Relaxed structures: Rb2TeAt6

In Rb2TeAt6, every Rb atom was replaced by K or Cs. Each began in the structure of Rb2TeAt6, and the atoms and the lattice relaxed within its symmetry.

Rb2TeAt6 (I4/m), relaxed in PBEsol (VASP):
{"group": "I4/m", "cell": {"a": 7.974, "c": 12.561}, "sites": [["At", "4e", 0, 0, 0.2429], ["At", "8h", 0.1793, 0.7096, 0.5], ["Rb", "4d", 0, 0.5, 0.25], ["Te", "2a", 0, 0, 0]]}

K2TeAt6 (I4/m), relaxed in PBEsol (VASP):
{"group": "I4/m", "cell": {"a": 7.889, "c": 12.472}, "sites": [["At", "4e", 0, 0, 0.2439], ["At", "8h", 0.1704, 0.7036, 0.5], ["K", "4d", 0, 0.5, 0.25], ["Te", "2a", 0, 0, 0]]}

K2TeAt6 (I4/m), relaxed in r2SCAN (VASP):
{"group": "I4/m", "cell": {"a": 8.131, "c": 12.622}, "sites": [["At", "4e", 0, 0, 0.2429], ["At", "8h", 0.1788, 0.6988, 0.5], ["K", "4d", 0, 0.5, 0.25], ["Te", "2a", 0, 0, 0]]}

Cs2TeAt6 (started in I4/mmm), relaxed in PBEsol (VASP):
{"group": "Fm-3m", "cell": {"a": 11.839}, "sites": [["At", "24e", 0, 0, 0.2564], ["Cs", "8c", 0.25, 0.25, 0.25], ["Te", "4a", 0, 0, 0]]}

Cs2TeAt6 (I4/mmm), relaxed in r2SCAN (VASP):
{"group": "I4/mmm", "cell": {"a": 8.598, "c": 12.157}, "sites": [["At", "4e", 0, 0, 0.2519], ["At", "8h", 0.2482, 0.2482, 0.5], ["Cs", "4d", 0, 0.5, 0.25], ["Te", "2a", 0, 0, 0]]}

Cs2TeAt6 (I4/m), held on the lattice of Rb2TeAt6, relaxed in HSE06 (VASP):
{"group": "I4/m", "cell": {"a": 8.299, "c": 12.653}, "sites": [["At", "4e", 0, 0, 0.24], ["At", "8h", 0.2133, 0.7253, 0.5], ["Cs", "4d", 0, 0.5, 0.25], ["Te", "2a", 0, 0, 0]]}

Cs2TeAt6 (I4/m), held on the lattice of Rb2TeAt6, relaxed in PBEsol (VASP):
{"group": "I4/m", "cell": {"a": 7.975, "c": 12.557}, "sites": [["At", "4e", 0, 0, 0.2427], ["At", "8h", 0.1901, 0.722, 0.5], ["Cs", "4d", 0, 0.5, 0.25], ["Te", "2a", 0, 0, 0]]}

Cs2TeAt6 (I4/m), held on the lattice of Rb2TeAt6, relaxed in r2SCAN (VASP):
{"group": "I4/m", "cell": {"a": 8.23, "c": 12.721}, "sites": [["At", "4e", 0, 0, 0.2414], ["At", "8h", 0.2029, 0.7229, 0.5], ["Cs", "4d", 0, 0.5, 0.25], ["Te", "2a", 0, 0, 0]]}
